Relaxed surfaces of HgGe6In14S28 (P-1)

Miller indices refer to the conventional cell with roughly a = 10.3 Å, b = 11.4 Å, c = 12.4 Å, alpha = 94.4°, beta = 115.9°, gamma = 113.5°. A slab's termination, or an adsorbate's site, needn't be the most stable one. Unless it was free, the lattice is the bulk crystal's, which may come from another functional.

A (011) slab (12 Ge, 2 Hg, 28 In and 56 S atoms), relaxed in r2SCAN with the first 45 atoms held:
98
Lattice="10.2682 0 0 0.7552 17.4417 0 0 0 28.4003" pbc="T T F"
In 2.973 4.806 11.389
In 1.875 12.318 11.414
In 4.985 14.919 11.405
In 3.856 1.037 11.936
In 2.6 8.365 11.919
In 5.71 10.966 11.911
In 6.771 3.566 12.07
In 9.84 5.876 12.1
In 8.781 13.462 12.134
In 1.587 15.818 12.228
S 9.512 0.211 12.68
S 2.133 2.648 12.786
S 8.602 7.903 12.981
S 4.916 8.787 12.972
S 1.4 10.311 13.032
S 7.979 11.215 13.146
S 6.122 1.253 13.219
S 1.858 6.28 13.191
S 6.997 14.917 13.181
S 3.812 16.374 13.233
S 9.068 3.745 13.265
S 4.219 12.525 13.34
S 0.706 13.756 13.357
S 5.316 5.169 13.571
Ge 9.193 9.505 14.704
Ge 2.314 11.805 14.829
Ge 5.276 14.273 14.815
Ge 10.29 2.182 14.897
Hg 6.302 6.994 14.863
Ge 8.084 17.156 14.912
Ge 3.411 4.482 15.022
S 7.288 8.818 16.155
S 1.631 0.231 16.369
S 8.385 1.463 16.386
S 0.479 7.708 16.535
S 3.537 10.242 16.461
S 6.483 12.734 16.507
S 9.548 15.055 16.493
S 6.362 16.512 16.545
S 4.626 2.772 16.581
S 0.937 3.676 16.694
S 4.002 6.084 16.745
S 7.689 5.2 16.754
S 10.471 11.339 16.94
S 3.093 13.776 17.047
S 10.289 15.36 7.056
Ge 8.815 14.3 8.338
Hg 1.2 16.805 8.486
Ge 2.559 8.789 8.72
Ge 5.55 11.283 8.709
S 1.648 0.785 9.884
S 6.955 9.554 9.898
S 3.81 7.04 9.962
S 3.53 10.686 9.964
S 8.022 2.196 10.084
S 0.739 4.675 10.173
S 0.698 8.336 10.155
S 9.937 12.051 10.178
S 5.8 16.964 10.185
S 6.251 12.883 10.328
S 2.704 14.442 10.349
S 9.273 15.357 10.391
S 4.71 3.258 10.584
S 7.577 5.67 10.669
In 10.344 2.335 11.092
In 6.051 7.481 11.101
In 7.33 0.082 11.159
In 9.217 9.885 11.229
In 3.803 0.493 17.493
In 1.492 15.601 17.464
In 6.879 3.018 17.674
In 10.028 5.659 17.689
In 2.802 8.108 17.772
In 5.85 10.387 17.843
In 8.658 12.844 17.796
In 0.334 1.585 18.207
In 2.435 11.547 18.335
In 8.36 16.391 18.313
In 3.383 4.153 18.436
In 9.763 9.279 18.356
In 5.342 13.948 18.546
In 6.582 6.532 18.581
S 5.039 8.298 19.191
S 7.953 10.709 19.259
S 4.237 16.154 19.405
S 10.659 16.906 19.392
S 2.698 1.936 19.535
S 6.349 1.025 19.556
S 1.651 5.659 19.563
S 1.651 9.452 19.639
S 7.658 14.375 19.613
S 9.07 3.241 19.717
S 5.698 4.394 19.74
S 8.837 6.949 19.721
S 4.551 11.878 19.683
Ge 4.223 0.435 20.792
Ge 10.025 5.198 20.946
Ge 7.103 2.796 21.025

A (010) slab (12 Ge, 2 Hg, 28 In and 56 S atoms), relaxed in r2SCAN with the first 64 atoms held:
98
Lattice="10.2682 0 0 -5.02 11.2874 0 0 0 35.6641" pbc="T T F"
In -1.724 7.49 11.466
Ge 2.884 0.92 11.593
S 8.075 4.895 11.852
S -0.921 9.915 11.907
S 4.389 5.628 12.346
S -4.61 10.595 12.513
In 5.183 8.024 12.708
Hg 5.775 3.078 12.886
In 1.348 9.419 13.065
S 0.873 6.849 13.259
S 7.162 0.529 13.427
S 3.475 1.262 13.92
S -2.816 7.529 13.866
Ge -1.602 5.236 14.18
In -2.014 9.953 14.306
In 9.478 0.279 14.533
S -0.048 2.718 14.668
S 3.692 8.497 14.769
S 6.761 3.848 14.985
S 0.179 9.502 15.481
Ge 1.787 7.06 15.587
In 6.08 0.553 15.721
In 2.238 2.432 15.795
S 3.01 4.847 16.045
S -3.798 10.558 15.994
S 8.305 0.441 16.864
In -1.164 2.91 16.989
Ge 4.749 9.101 16.974
S 4.492 1.809 17.133
In 5.307 4.317 17.131
S -0.324 5.479 17.062
S 5.956 6.874 17.496
S 1.102 2.361 18.168
In 1.751 4.918 18.533
S 2.566 7.426 18.531
S 7.381 3.755 18.602
Ge 2.309 0.134 18.69
In -2.047 6.325 18.675
S -1.247 8.794 18.8
S 4.048 4.387 19.619
S 5.835 9.963 19.67
In 4.82 6.803 19.869
In 0.977 8.681 19.943
Ge 5.27 2.174 20.077
S 1.859 11.019 20.183
S 0.296 5.386 20.679
S 3.365 0.737 20.895
S 7.106 6.517 20.996
In -2.42 8.955 21.131
In 4.051 10.568 21.358
Ge -1.609 3.998 21.484
S 3.582 7.973 21.744
S -0.394 1.705 21.798
S -0.104 8.706 22.237
S 6.185 2.385 22.405
In 0.69 11.102 22.6
Hg 1.282 6.156 22.778
In 1.875 1.21 22.956
S -3.62 9.927 23.151
S 2.669 3.607 23.319
S -1.018 4.34 23.812
S 2.959 10.607 23.757
Ge 4.173 8.315 24.071
In 8.781 1.744 24.198
S 3.899 1.734 7.646
S 0.079 3.526 7.618
S 6.937 4.387 8.537
In 2.253 3.29 8.596
In 5.941 2.133 8.912
Ge 1.958 7.954 8.917
S 3.225 5.79 8.955
In -1.074 3.58 9.795
S 0.165 6.761 9.877
S 8.025 1.294 10.09
In 5.535 5.671 10.087
Ge 4.518 10.641 10.223
S 6.389 7.986 10.287
S 4.575 2.511 10.962
S 1.272 3.226 11.039
S 2.921 8.967 10.986
In 2.004 5.595 11.37
In 5.054 3.639 24.295
S 5.786 6.009 24.625
S 4.137 0.268 24.678
S 2.482 6.724 24.702
S 0.669 1.249 25.377
Ge -2.48 9.881 25.441
In 1.522 3.564 25.577
S -0.967 7.94 25.574
S 6.892 2.473 25.787
In -2.137 5.654 25.869
Ge 5.099 1.28 26.748
S 3.833 3.445 26.709
In 1.117 7.102 26.752
S 0.121 4.848 27.127
In 4.804 5.944 27.068
S 6.979 5.709 28.046
S 3.158 7.5 28.018

A (011) slab (12 Ge, 2 Hg, 28 In and 56 S atoms), relaxed in r2SCAN with the first 35 atoms held:
98
Lattice="10.2682 0 0 0.7552 17.4417 0 0 0 27.1284" pbc="T T F"
S 4.492 9.508 11.422
S 7.381 11.945 11.528
S 9.408 0.642 11.714
S 3.582 17.2 11.724
S 5.892 2.166 11.774
S 2.204 3.07 11.888
S 1.222 6.772 11.923
S 7.106 15.576 11.933
S 8.305 8.229 11.976
S 1.102 10.55 11.962
S 4.048 13.042 12.007
S 8.712 4.38 12.083
S 5.199 5.611 12.099
S 10.564 14.466 12.314
Ge 3.418 1.36 13.447
Ge 6.807 3.66 13.571
Ge 9.769 6.127 13.557
Ge 5.27 11.479 13.64
Hg 1.282 16.29 13.606
Ge 2.309 9.011 13.654
Ge 8.66 13.779 13.764
S 1.513 0.673 14.897
S 6.879 9.527 15.112
S 3.365 10.759 15.128
S 8.03 2.097 15.204
S 0.708 4.589 15.249
S 3.773 6.91 15.235
S 0.587 8.367 15.288
S 9.874 12.069 15.323
S 5.727 17.004 15.278
S 6.185 12.973 15.437
S 2.669 14.497 15.497
S 9.251 15.381 15.487
S 4.696 3.194 15.683
S 7.586 5.631 15.789
Hg 5.262 6.137 6.225
Ge 7.086 0.636 7.514
Ge 10.024 2.997 7.464
Ge 2.798 5.379 7.66
Ge 1.544 13.134 7.785
S 1.195 1.338 8.661
S 9.008 16.249 8.718
S 8.055 2.514 8.753
S 10.361 8.774 8.829
S 6.795 9.765 8.762
S 2.934 11.46 8.806
S 5.868 13.868 8.844
S 5.21 0.181 8.917
S 4.206 3.84 8.886
S 0.522 4.705 8.976
S 7.326 6.185 8.989
S 3.451 7.093 9.113
S 9.981 12.567 9.278
S 2.42 14.857 9.354
In 0.938 16.769 9.838
In 5.379 11.528 9.914
In 3.432 1.677 10.017
In 2.242 9.273 10.055
In 8.038 14.004 10.107
In 9.523 6.814 10.185
In 6.46 4.272 10.32
In 8.822 10.203 10.335
In 6.183 7.884 10.553
In 7.065 0.195 10.78
In 10.224 2.836 10.796
In 4.826 15.133 10.806
In 3.051 5.335 11.019
In 1.733 12.795 11.096
In 9.052 9.844 16.219
In 4.967 14.925 16.448
In 8.04 17.435 16.517
In 10.294 2.372 16.576
In 5.889 7.259 16.623
In 1.932 12.368 16.795
In 3.16 4.811 16.929
In 5.689 10.897 17.022
In 4.004 1.114 17.131
In 2.57 8.286 17.106
In 9.809 5.828 17.249
In 8.791 13.484 17.291
In 6.776 3.574 17.354
In 1.552 15.798 17.388
S 9.557 0.215 17.826
S 2.19 2.586 17.97
S 8.61 8.002 18.033
S 1.237 10.242 18.129
S 4.81 8.894 18.22
S 6.954 15 18.188
S 7.973 11.28 18.333
S 4.164 12.572 18.298
S 6.153 1.281 18.396
S 9.076 3.749 18.425
S 5.265 5.34 18.359
S 1.729 6.328 18.411
S 3.82 16.281 18.459
S 0.657 13.782 18.563
Ge 9.532 9.704 19.422
Ge 5.04 14.4 19.568

A (100) slab (12 Ge, 2 Hg, 28 In and 56 S atoms), relaxed in r2SCAN with the first 45 atoms held:
98
Lattice="11.2919 0 0 -0.9887 12.4085 0 0 0 30.4171" pbc="T T F"
S 7.873 6.754 11.441
S 10.103 9.747 11.414
Ge 6.789 4.6 12.06
S 5.445 9.411 12.247
In 4.79 11.875 12.329
S 8.383 0.093 12.52
In 7.891 10.041 12.47
S 2.262 11.473 12.708
S 5.437 1.978 12.996
S 0.373 1.602 13.23
In 2.926 2.154 13.348
Ge 1.18 9.274 13.304
In -0.091 4.149 13.448
S 2.438 4.648 13.596
S -0.521 6.808 13.696
S 8.871 4.004 14.364
S 5.912 6.164 14.465
In 8.441 6.662 14.612
In 5.424 8.657 14.712
Ge 7.17 1.538 14.757
S 7.977 9.209 14.83
S 2.912 8.833 15.065
S 5.099 11.747 15.352
S -0.033 10.719 15.541
In 0.459 0.77 15.59
In 2.571 11.345 15.731
S 2.905 1.401 15.814
Ge 1.561 6.212 16
S 9.539 1.064 16.647
S 0.476 4.057 16.619
S 6.482 2.979 16.77
In 9.182 3.662 16.928
In 5.912 5.457 16.93
Ge 6.775 10.884 17.023
S 8.423 6.202 17.184
S 5.628 8.739 17.387
S 3.458 5.802 17.455
S 0.728 7.718 17.967
In 0 10.204 18.016
Hg 2.132 3.072 18.121
In 3.275 8.347 18.227
S 2.548 10.834 18.276
S 0.806 0.341 18.787
S 8.939 9.813 18.856
S 6.144 12.349 19.059
S 9.867 3.754 7.003
S 6.776 6.29 7.283
S 5.268 3.058 7.413
Ge 5.312 10.731 7.736
In 7.622 3.977 7.805
In 4.604 5.467 8.077
S 2.256 5.861 8.376
Ge 0.086 2.944 8.476
S -0.569 7.871 8.529
S 4.382 8.788 8.458
S 7.496 10.18 8.805
S 10.438 0.652 8.882
S 1.221 11.023 8.872
In 1.919 8.507 8.987
In 10.08 10.309 8.95
Hg 7.153 7.761 9.309
S 4.951 12.362 9.742
In 5.094 2.405 9.858
In 8.37 0.624 10.112
S 7.653 3.121 10.197
S 4.837 5.01 10.627
S 2.763 2.064 10.656
S -0.15 4.55 10.82
In 2.309 5.244 11.016
Ge 0.662 12.281 10.954
In 10.462 7.111 11.066
S 1.879 7.763 11.406
In 9.652 0.709 19.329
In 6.469 2.506 19.399
S 3.813 2.018 19.585
S 9.059 3.177 19.56
S 5.963 5.042 19.683
Ge 7.544 7.821 19.667
S 1.415 4.953 20.319
In 0.191 7.129 20.326
Ge 1.645 12.311 20.356
S 3.832 8.036 20.706
In 3.84 5.552 20.808
S 9.219 6.681 21.064
S 0.48 9.448 21.302
In 9.355 10.148 21.355
In 6.122 11.572 21.494
S 9.616 0.055 21.805
Ge 8.624 4.431 21.831
S 7.114 9.211 21.83
S 6.546 1.797 21.973
In 4.177 2.158 22.241
S 3.752 11.226 22.295
In 1.189 3.67 22.504
S 1.913 1.288 22.583
Ge 2.849 9.164 22.607
S 3.61 4.483 23.073
S 10.29 4.077 23.359
